Relaxed structures from a DFT study of Zr on Os's site at the I2 stacking fault on (0001) in Os (P63/mmc)

They can include metastable forms and reference structures, such as a clean host or a free molecule. Learned potentials proposed many of the starting structures, and made any amorphous part.

A guest at one site (Os143Zr), relaxed in r2SCAN:
144
Lattice="8.2144 -4.7426 0 0 9.4852 0 -1.3691 -0.7904 25.9871" pbc="T T T"
Os 6.845 -3.952 2.107
Os 2.737 -1.581 2.105
Os 5.476 -1.582 2.109
Os 1.368 0.79 2.121
Os 4.106 0.79 2.107
Os 6.844 0.79 2.111
Os -0.001 3.161 2.105
Os 2.738 3.161 2.107
Os 5.475 3.161 2.107
Os 1.368 5.533 2.109
Os 4.106 5.532 2.111
Os 0 7.904 2.107
Os 4.108 -2.373 4.265
Os 6.844 -2.371 4.273
Os -0.001 -0.001 4.266
Os 2.738 -0.001 4.266
Os 5.478 -0.001 4.264
Os 1.368 2.372 4.266
Os 4.107 2.371 4.272
Os 6.842 2.369 4.265
Os -0.001 4.744 4.265
Os 2.738 4.744 4.264
Os 5.473 4.741 4.265
Os 1.369 7.112 4.273
Os 6.841 -3.946 6.419
Os 2.735 -1.588 6.42
Os 5.481 -1.584 6.441
Os 1.37 0.791 6.441
Os 4.112 0.797 6.421
Os 6.846 0.79 6.434
Os -0.008 3.163 6.42
Os 2.746 3.163 6.421
Os 5.472 3.159 6.44
Os 1.369 5.539 6.441
Os 4.108 5.534 6.434
Os 0.003 7.897 6.419
Os -0.018 -0.01 8.54
Os 2.758 -0.011 8.543
Os 1.37 2.394 8.543
Os 4.109 -2.371 8.57
Os 6.864 -2.381 8.592
Os 5.478 0 8.569
Os 4.091 2.362 8.59
Os 6.846 2.373 8.569
Os 0.001 4.744 8.57
Os 2.739 4.744 8.569
Os 5.477 4.742 8.569
Os 1.37 7.135 8.592
Os 6.759 -3.969 10.749
Os 5.471 -1.58 10.738
Os 6.839 0.788 10.736
Os 5.476 3.161 10.738
Os 1.367 5.528 10.738
Os 4.102 5.529 10.736
Os -0.057 7.838 10.749
Os 2.791 -1.646 10.751
Zr 1.363 0.787 10.807
Os 4.186 0.773 10.751
Os -0.03 3.24 10.751
Os 2.762 3.238 10.751
Os 5.508 -3.143 13.01
Os 4.082 -0.776 12.987
Os 6.849 -0.818 13.007
Os 5.452 1.598 13.007
Os 1.37 3.923 12.987
Os 4.11 3.923 13.007
Os 6.875 3.969 12.989
Os 0.032 6.342 13.01
Os 2.716 6.34 13.007
Os 1.376 -0.856 13.066
Os -0.054 1.62 13.066
Os 2.797 1.615 13.063
Os 4.105 -2.373 15.17
Os 6.834 -2.365 15.183
Os -0.003 -0.002 15.175
Os 2.74 -0.001 15.176
Os 5.475 0.002 15.171
Os 1.369 2.374 15.176
Os 4.116 2.376 15.183
Os 6.847 2.371 15.169
Os -0.002 4.741 15.17
Os 2.739 4.74 15.171
Os 5.476 4.744 15.169
Os 1.368 7.101 15.183
Os 5.473 -3.162 17.311
Os 1.368 -0.79 17.317
Os 4.108 -0.791 17.304
Os 6.843 -0.787 17.31
Os 0 1.58 17.317
Os 2.737 1.58 17.319
Os 5.479 1.58 17.31
Os 1.369 3.953 17.304
Os 4.108 3.955 17.31
Os 6.846 3.953 17.304
Os -0.002 6.321 17.311
Os 2.74 6.32 17.31
Os 4.108 -2.37 19.479
Os 6.845 -2.371 19.474
Os -0.001 -0.001 19.48
Os 2.741 0 19.477
Os 5.476 0 19.481
Os 1.37 2.374 19.477
Os 4.109 2.372 19.474
Os 6.847 2.373 19.479
Os 0.002 4.743 19.479
Os 2.738 4.742 19.481
Os 5.478 4.743 19.479
Os 1.369 7.113 19.474
Os 5.477 -3.161 21.636
Os 1.37 -0.79 21.634
Os 4.108 -0.79 21.632
Os 6.846 -0.79 21.633
Os 0.001 1.581 21.634
Os 2.739 1.581 21.636
Os 5.477 1.581 21.633
Os 1.37 3.953 21.632
Os 4.108 3.953 21.633
Os 6.847 3.953 21.633
Os 0.001 6.324 21.636
Os 2.739 6.324 21.633
Os 4.107 -2.371 23.787
Os 6.845 -2.371 23.783
Os 0 0 23.789
Os 2.739 0 23.785
Os 5.476 0 23.789
Os 1.37 2.372 23.785
Os 4.107 2.371 23.784
Os 6.846 2.371 23.786
Os 0 4.743 23.787
Os 2.738 4.742 23.789
Os 5.476 4.743 23.786
Os 1.369 7.114 23.783
Os 5.477 -3.162 25.946
Os 1.368 -0.79 25.941
Os 4.107 -0.79 25.943
Os 6.845 -0.79 25.944
Os 0 1.58 25.941
Os 2.737 1.58 25.947
Os 5.476 1.58 25.944
Os 1.369 3.952 25.943
Os 4.107 3.952 25.944
Os 6.846 3.953 25.94
Os 0 6.324 25.946
Os 2.738 6.323 25.944

A guest at one site (Os143Zr), relaxed in r2SCAN:
144
Lattice="8.2144 -4.7426 0 0 9.4852 0 -1.3691 -0.7904 25.9871" pbc="T T T"
Os 6.844 -3.952 2.109
Os 2.736 -1.581 2.11
Os 5.474 -1.581 2.104
Os 1.369 0.791 2.108
Os 4.107 0.791 2.104
Os 6.845 0.789 2.102
Os -0.001 3.16 2.11
Os 2.739 3.161 2.104
Os 5.477 3.162 2.11
Os 1.368 5.531 2.104
Os 4.106 5.533 2.102
Os -0.001 7.903 2.109
Os 4.103 -2.37 4.269
Os 6.848 -2.359 4.252
Os -0.001 -0.001 4.282
Os 2.747 -0.009 4.253
Os 5.476 0 4.265
Os 1.365 2.383 4.253
Os 4.109 2.372 4.268
Os 6.832 2.367 4.253
Os -0.001 4.738 4.269
Os 2.737 4.742 4.265
Os 5.466 4.733 4.253
Os 1.381 7.11 4.252
Os 6.823 -3.938 6.391
Os 2.727 -1.575 6.442
Os 5.473 -1.58 6.431
Os 1.392 0.804 6.39
Os 4.109 0.794 6.431
Os 6.846 0.787 6.431
Os 0 3.149 6.442
Os 2.742 3.162 6.431
Os 5.489 3.169 6.443
Os 1.368 5.529 6.431
Os 4.105 5.536 6.431
Os 0.001 7.878 6.391
Os 4.107 -2.369 8.579
Os 6.832 -2.332 8.583
Zr 0 0 8.634
Os 2.779 -0.007 8.584
Os 5.477 0.001 8.585
Os 6.821 2.341 8.583
Os 1.384 2.411 8.584
Os 4.11 2.373 8.578
Os 0.002 4.741 8.579
Os 2.739 4.743 8.585
Os 5.438 4.737 8.583
Os 1.396 7.083 8.583
Os 2.713 -1.575 10.735
Os -0.008 3.137 10.735
Os 5.491 3.17 10.735
Os 6.772 -3.913 10.832
Os 5.463 -1.599 10.753
Os 1.438 0.83 10.834
Os 4.095 0.809 10.754
Os 6.863 0.786 10.754
Os 2.748 3.141 10.754
Os 1.347 5.531 10.753
Os 4.112 5.551 10.754
Os -0.003 7.821 10.832
Os 5.468 -3.155 13.008
Os 1.359 -0.78 13.004
Os 4.125 -0.779 13.018
Os 6.836 -0.78 13.016
Os 0.004 1.566 13.004
Os 2.745 1.585 13.006
Os 5.483 1.567 13.016
Os 1.388 3.962 13.018
Os 4.099 3.964 13.016
Os 6.862 3.962 13.007
Os 0.002 6.313 13.008
Os 2.743 6.31 13.016
Os 4.101 -2.368 15.171
Os 6.843 -2.372 15.176
Os -0.001 0 15.173
Os 2.738 -0.001 15.175
Os 5.475 -0.001 15.166
Os 1.368 2.372 15.175
Os 4.111 2.374 15.172
Os 6.845 2.37 15.175
Os -0.001 4.735 15.171
Os 2.737 4.742 15.166
Os 5.475 4.743 15.175
Os 1.368 7.112 15.176
Os 5.476 -3.161 17.306
Os 1.369 -0.792 17.309
Os 4.107 -0.789 17.314
Os 6.843 -0.791 17.312
Os -0.001 1.582 17.309
Os 2.739 1.581 17.305
Os 5.477 1.58 17.311
Os 1.371 3.951 17.314
Os 4.107 3.953 17.311
Os 6.844 3.951 17.31
Os 0 6.322 17.306
Os 2.736 6.322 17.312
Os 4.108 -2.371 19.473
Os 6.846 -2.372 19.477
Os 0 0 19.472
Os 2.738 0.002 19.473
Os 5.477 0 19.47
Os 1.371 2.371 19.473
Os 4.109 2.373 19.476
Os 6.847 2.372 19.475
Os 0.001 4.743 19.473
Os 2.739 4.743 19.47
Os 5.478 4.743 19.475
Os 1.369 7.115 19.477
Os 5.477 -3.16 21.629
Os 1.37 -0.791 21.63
Os 4.108 -0.79 21.632
Os 6.846 -0.79 21.631
Os 0 1.582 21.63
Os 2.739 1.582 21.628
Os 5.477 1.581 21.631
Os 1.37 3.952 21.632
Os 4.107 3.953 21.631
Os 6.846 3.952 21.636
Os 0.002 6.323 21.629
Os 2.738 6.324 21.631
Os 4.107 -2.371 23.782
Os 6.845 -2.372 23.785
Os 0 0 23.78
Os 2.738 0.001 23.783
Os 5.477 0 23.781
Os 1.37 2.371 23.783
Os 4.108 2.372 23.785
Os 6.846 2.372 23.781
Os 0 4.742 23.782
Os 2.738 4.743 23.781
Os 5.477 4.743 23.781
Os 1.368 7.114 23.785
Os 5.477 -3.161 25.937
Os 1.368 -0.792 25.937
Os 4.107 -0.79 25.941
Os 6.845 -0.791 25.939
Os -0.001 1.581 25.937
Os 2.739 1.581 25.938
Os 5.476 1.582 25.937
Os 1.369 3.952 25.941
Os 4.108 3.951 25.937
Os 0.001 6.324 25.937
Os 2.738 6.324 25.939
Os 6.845 3.952 25.95

A guest at one site (Os143Zr), relaxed in r2SCAN:
144
Lattice="8.2144 -4.7426 0 0 9.4852 0 -1.3691 -0.7904 25.9871" pbc="T T T"
Os 6.835 -3.943 2.094
Os 2.733 -1.594 2.093
Os 5.478 -1.583 2.106
Os 1.369 0.79 2.12
Os 4.116 0.8 2.093
Os 6.844 0.79 2.105
Os -0.014 3.164 2.093
Os 2.75 3.164 2.093
Os 5.474 3.16 2.105
Os 1.368 5.535 2.106
Os 4.106 5.532 2.105
Os 0.003 7.891 2.094
Os -0.031 -0.018 4.217
Os 2.767 -0.018 4.217
Os 1.368 2.405 4.217
Os 4.11 -2.369 4.263
Os 6.853 -2.376 4.276
Os 5.474 -0.006 4.263
Os 4.098 2.366 4.276
Os 6.84 2.375 4.263
Os 0.004 4.744 4.263
Os 2.732 4.744 4.263
Os 5.476 4.736 4.263
Os 1.369 7.123 4.276
Os 6.802 -3.945 6.444
Os 2.755 -1.624 6.445
Os 5.476 -1.582 6.446
Zr 1.371 0.791 6.442
Os 4.152 0.797 6.445
Os 6.846 0.791 6.447
Os -0.029 3.198 6.445
Os 2.766 3.197 6.445
Os 5.477 3.162 6.447
Os 1.368 5.533 6.446
Os 4.108 5.533 6.447
Os -0.016 7.863 6.444
Os 4.113 -2.371 8.597
Os 6.857 -2.376 8.585
Os -0.025 -0.014 8.639
Os 2.765 -0.015 8.638
Os 5.479 -0.004 8.598
Os 1.37 2.402 8.638
Os 4.098 2.366 8.586
Os 6.842 2.373 8.598
Os 0.003 4.747 8.597
Os 2.737 4.747 8.598
Os 5.476 4.739 8.598
Os 1.371 7.127 8.585
Os 1.365 0.788 10.727
Os 6.829 -3.952 10.775
Os 2.739 -1.595 10.776
Os 5.473 -1.583 10.751
Os 4.118 0.789 10.775
Os 6.84 0.787 10.758
Os -0.011 3.169 10.776
Os 2.742 3.172 10.775
Os 5.473 3.16 10.753
Os 1.366 5.531 10.751
Os 4.102 5.53 10.758
Os -0.008 7.89 10.775
Os 5.484 -3.16 13.011
Os 1.373 -0.796 13.015
Os 4.107 -0.787 13.007
Os 6.853 -0.79 13.01
Os -0.003 1.587 13.015
Os 2.748 1.587 13.016
Os 5.476 1.582 13.008
Os 1.372 3.95 13.007
Os 4.108 3.951 13.008
Os 6.855 3.958 13.009
Os 0.005 6.329 13.011
Os 2.743 6.329 13.01
Os 4.106 -2.372 15.17
Os 6.843 -2.372 15.169
Os 0 0 15.169
Os 2.736 0 15.168
Os 5.476 -0.001 15.171
Os 1.368 2.37 15.168
Os 4.107 2.371 15.169
Os 6.845 2.37 15.17
Os -0.001 4.742 15.17
Os 2.737 4.742 15.171
Os 5.475 4.742 15.17
Os 1.368 7.112 15.169
Os 5.476 -3.162 17.306
Os 1.368 -0.791 17.306
Os 4.106 -0.791 17.305
Os 6.844 -0.79 17.306
Os 0 1.58 17.306
Os 2.737 1.58 17.307
Os 5.477 1.58 17.305
Os 1.368 3.952 17.305
Os 4.107 3.953 17.305
Os 6.845 3.952 17.305
Os -0.001 6.323 17.306
Os 2.738 6.322 17.306
Os 4.108 -2.37 19.471
Os 6.846 -2.371 19.47
Os 0.001 0 19.475
Os 2.739 0.001 19.47
Os 5.476 0 19.471
Os 1.37 2.372 19.47
Os 4.109 2.372 19.469
Os 6.847 2.372 19.471
Os 0.001 4.743 19.471
Os 2.738 4.743 19.471
Os 5.478 4.743 19.471
Os 1.37 7.114 19.47
Os 5.477 -3.161 21.628
Os 1.37 -0.79 21.626
Os 4.108 -0.79 21.627
Os 6.846 -0.789 21.626
Os 0 1.581 21.626
Os 2.739 1.582 21.628
Os 5.477 1.581 21.626
Os 1.37 3.953 21.627
Os 4.108 3.953 21.626
Os 6.847 3.953 21.626
Os 0.001 6.323 21.628
Os 2.739 6.323 21.626
Os 4.107 -2.371 23.778
Os 6.845 -2.372 23.776
Os 0.001 0 23.787
Os 2.738 0.001 23.776
Os 5.477 0 23.78
Os 1.37 2.37 23.776
Os 4.107 2.371 23.777
Os 6.847 2.372 23.777
Os 0 4.743 23.778
Os 2.739 4.743 23.78
Os 5.477 4.744 23.777
Os 1.368 7.113 23.776
Os 5.476 -3.162 25.939
Os 1.37 -0.791 25.939
Os 4.108 -0.791 25.936
Os 6.846 -0.789 25.936
Os 0 1.582 25.939
Os 2.738 1.581 25.939
Os 5.475 1.581 25.935
Os 1.369 3.953 25.936
Os 4.106 3.951 25.935
Os 6.844 3.952 25.939
Os 0 6.323 25.939
Os 2.74 6.323 25.936

A guest at one site (Os143Zr), relaxed in r2SCAN:
144
Lattice="8.2144 -4.7426 0 0 9.4852 0 -1.3691 -0.7904 25.9871" pbc="T T T"
Os 6.801 -3.946 2.116
Os 2.754 -1.624 2.116
Os 5.474 -1.581 2.115
Zr 1.37 0.791 2.12
Os 4.15 0.796 2.116
Os 6.844 0.79 2.115
Os -0.029 3.197 2.116
Os 2.764 3.196 2.116
Os 5.476 3.162 2.115
Os 1.368 5.532 2.115
Os 4.106 5.532 2.115
Os -0.017 7.863 2.116
Os 4.11 -2.37 4.289
Os 6.854 -2.377 4.274
Os -0.03 -0.017 4.336
Os 2.765 -0.018 4.335
Os 5.475 -0.005 4.29
Os 1.367 2.404 4.335
Os 4.097 2.365 4.274
Os 6.84 2.374 4.289
Os 0.003 4.744 4.289
Os 2.733 4.744 4.29
Os 5.476 4.737 4.289
Os 1.369 7.124 4.274
Os 1.369 0.791 6.441
Os 6.837 -3.942 6.467
Os 2.734 -1.593 6.468
Os 5.479 -1.583 6.453
Os 4.115 0.801 6.467
Os 6.846 0.79 6.456
Os -0.013 3.164 6.468
Os 2.751 3.164 6.467
Os 5.473 3.16 6.454
Os 1.369 5.537 6.453
Os 4.107 5.533 6.456
Os 0.005 7.892 6.467
Os 4.11 -2.371 8.596
Os 6.846 -2.371 8.594
Os 0 0 8.593
Os 2.74 0 8.594
Os 5.478 -0.001 8.597
Os 1.37 2.373 8.594
Os 4.108 2.372 8.595
Os 6.845 2.372 8.597
Os 0.002 4.745 8.596
Os 2.738 4.745 8.597
Os 5.476 4.742 8.597
Os 1.37 7.114 8.594
Os 1.363 0.787 10.739
Os 6.843 -3.959 10.759
Os 2.737 -1.583 10.76
Os 5.469 -1.579 10.756
Os 4.105 0.783 10.759
Os 6.839 0.787 10.751
Os -0.002 3.162 10.76
Os 2.731 3.163 10.759
Os 5.476 3.162 10.759
Os 1.367 5.525 10.756
Os 4.101 5.53 10.751
Os -0.007 7.905 10.759
Os 5.485 -3.157 13.006
Os 1.377 -0.794 13.005
Os 4.109 -0.79 12.999
Os 6.852 -0.793 13.003
Os 0.001 1.59 13.005
Os 2.745 1.585 13.007
Os 5.477 1.588 13.002
Os 4.113 3.949 13.002
Os 1.37 3.954 12.999
Os 6.847 3.953 13
Os 0.008 6.329 13.006
Os 2.739 6.331 13.003
Os 4.107 -2.372 15.161
Os 6.845 -2.372 15.161
Os 0 0 15.164
Os 2.737 0.001 15.162
Os 5.475 -0.001 15.162
Os 1.369 2.37 15.162
Os 4.106 2.371 15.161
Os 6.845 2.37 15.161
Os -0.001 4.742 15.161
Os 2.737 4.742 15.162
Os 5.475 4.743 15.161
Os 1.368 7.114 15.161
Os 5.476 -3.162 17.3
Os 1.368 -0.79 17.298
Os 4.107 -0.79 17.297
Os 6.844 -0.79 17.298
Os 0 1.58 17.298
Os 2.737 1.58 17.301
Os 5.477 1.58 17.298
Os 1.369 3.952 17.297
Os 4.107 3.953 17.298
Os 6.846 3.953 17.296
Os 0 6.324 17.3
Os 2.738 6.322 17.298
Os 4.109 -2.371 19.461
Os 6.845 -2.372 19.459
Os 0.001 0.001 19.475
Os 2.738 0.002 19.46
Os 5.477 0.001 19.465
Os 1.371 2.37 19.46
Os 4.108 2.372 19.459
Os 6.848 2.372 19.461
Os 0.001 4.744 19.461
Os 2.739 4.743 19.465
Os 5.479 4.745 19.461
Os 1.369 7.114 19.459
Os 5.476 -3.161 21.623
Os 1.371 -0.791 21.622
Os 4.109 -0.791 21.618
Os 6.846 -0.788 21.618
Os 0.001 1.583 21.622
Os 2.74 1.582 21.623
Os 5.476 1.581 21.618
Os 1.37 3.954 21.618
Os 4.107 3.952 21.618
Os 6.845 3.952 21.623
Os 0.001 6.323 21.623
Os 2.74 6.323 21.618
Os 4.11 -2.373 23.778
Os 6.832 -2.369 23.763
Os 0.001 0 23.789
Os 2.747 0.01 23.763
Os 5.476 0 23.777
Os 1.383 2.374 23.763
Os 4.105 2.37 23.777
Os 6.85 2.359 23.763
Os 0 4.746 23.778
Os 2.738 4.743 23.777
Os 5.468 4.753 23.763
Os 1.364 7.101 23.763
Os 2.742 -3.16 25.934
Os 5.486 -3.167 25.949
Os 1.397 -0.807 25.889
Os 4.107 -0.794 25.933
Os -0.001 1.613 25.889
Os 2.728 1.575 25.949
Os 5.472 1.583 25.934
Os 4.107 3.947 25.934
Os 6.817 3.936 25.888
Os -1.366 3.954 25.934
Os 1.366 3.954 25.933
Os 0 6.335 25.949

A guest at one site (Os143Zr), relaxed in r2SCAN:
144
Lattice="8.2144 -4.7426 0 0 9.4852 0 -1.3691 -0.7904 25.9871" pbc="T T T"
Os 2.728 -1.577 2.114
Os 5.472 -1.584 2.129
Os 4.106 0.796 2.129
Os 6.849 0.788 2.13
Os -0.001 3.151 2.114
Os 2.742 3.158 2.129
Os 5.485 3.167 2.114
Os 1.365 5.53 2.129
Os 4.107 5.537 2.13
Os 6.816 -3.935 2.173
Os 1.397 0.807 2.175
Os 0 7.87 2.173
Os 4.104 -2.37 4.284
Os 6.849 -2.359 4.3
Os -0.002 -0.001 4.27
Os 2.747 -0.011 4.299
Os 5.475 0 4.286
Os 1.364 2.384 4.299
Os 4.109 2.372 4.286
Os 6.831 2.368 4.3
Os -0.001 4.739 4.284
Os 2.737 4.742 4.286
Os 5.466 4.731 4.3
Os 1.382 7.111 4.3
Os 6.845 -3.951 6.454
Os 2.738 -1.581 6.452
Os 5.475 -1.579 6.456
Os 1.37 0.791 6.454
Os 4.109 0.791 6.456
Os 6.845 0.789 6.457
Os 0 3.162 6.452
Os 2.74 3.163 6.456
Os 5.476 3.162 6.452
Os 1.37 5.531 6.456
Os 4.106 5.534 6.457
Os 0.001 7.903 6.454
Os 4.107 -2.37 8.594
Os 6.847 -2.37 8.595
Os 0 0 8.584
Os 2.739 -0.001 8.594
Os 5.477 0 8.592
Os 1.369 2.372 8.594
Os 4.109 2.372 8.595
Os 6.845 2.373 8.594
Os 0.001 4.742 8.594
Os 2.739 4.743 8.592
Os 5.478 4.741 8.594
Os 1.371 7.115 8.595
Os 2.731 -1.584 10.748
Os 5.473 -1.585 10.75
Os -0.006 3.157 10.748
Os 5.471 3.159 10.749
Os 1.364 5.532 10.75
Os 6.838 -3.95 10.751
Os 1.367 0.789 10.753
Os 4.102 0.79 10.75
Os 6.843 0.789 10.751
Os 2.735 3.157 10.75
Os 4.105 5.532 10.751
Os -0.002 7.897 10.751
Os 5.479 -3.159 12.998
Os 1.371 -0.787 12.998
Os 4.113 -0.787 13.001
Os 6.847 -0.784 13
Os 0.004 1.581 12.998
Os 2.74 1.582 12.997
Os 5.481 1.581 12.999
Os 1.375 3.955 13.001
Os 4.109 3.957 12.999
Os 6.852 3.956 13.008
Os 0.004 6.324 12.998
Os 2.745 6.322 13
Os 4.105 -2.371 15.158
Os 6.844 -2.372 15.159
Os -0.002 -0.001 15.157
Os 2.737 0 15.158
Os 5.475 -0.001 15.157
Os 1.368 2.371 15.158
Os 4.107 2.371 15.159
Os 6.844 2.372 15.156
Os -0.001 4.741 15.158
Os 2.737 4.742 15.157
Os 5.476 4.742 15.156
Os 1.368 7.113 15.159
Os 5.476 -3.161 17.292
Os 1.368 -0.792 17.292
Os 4.106 -0.791 17.295
Os 6.845 -0.791 17.293
Os -0.002 1.581 17.292
Os 2.738 1.581 17.293
Os 5.475 1.581 17.292
Os 1.369 3.952 17.295
Os 4.107 3.951 17.292
Os 6.845 3.952 17.305
Os 0 6.323 17.292
Os 2.737 6.323 17.293
Os 4.106 -2.37 19.459
Os 6.846 -2.372 19.463
Os 0.002 0.001 19.462
Os 2.74 0.002 19.458
Os 5.478 -0.001 19.458
Os 1.372 2.372 19.458
Os 4.109 2.372 19.463
Os 6.846 2.37 19.462
Os 0 4.741 19.459
Os 2.738 4.744 19.458
Os 5.476 4.744 19.462
Os 1.369 7.115 19.463
Os 5.481 -3.148 21.608
Os 1.38 -0.8 21.608
Os 4.108 -0.79 21.619
Os 6.846 -0.793 21.623
Os -0.003 1.595 21.608
Os 2.741 1.582 21.622
Os 5.464 1.577 21.609
Os 4.098 3.943 21.609
Os 1.37 3.953 21.619
Os 6.846 3.953 21.634
Os 0.014 6.321 21.608
Os 2.737 6.325 21.623
Os 0.028 0.016 23.728
Os 6.847 2.34 23.729
Os 5.45 4.759 23.729
Os 4.104 -2.373 23.773
Os 6.845 -2.382 23.787
Os 2.738 0.005 23.773
Os 5.48 -0.002 23.773
Os 1.373 2.369 23.773
Os 4.117 2.377 23.787
Os -0.003 4.741 23.773
Os 2.738 4.747 23.773
Os 1.36 7.119 23.787
Os 5.46 -3.118 25.947
Os 1.413 -0.797 25.947
Os 4.107 -0.79 25.947
Os 6.846 -0.789 25.947
Os 5.449 1.545 25.947
Os 0.016 1.622 25.947
Os 2.737 1.58 25.947
Os 4.063 3.946 25.947
Os 1.369 3.952 25.947
Os 0.029 6.288 25.947
Os 2.739 6.323 25.947
Zr 6.843 3.951 25.951
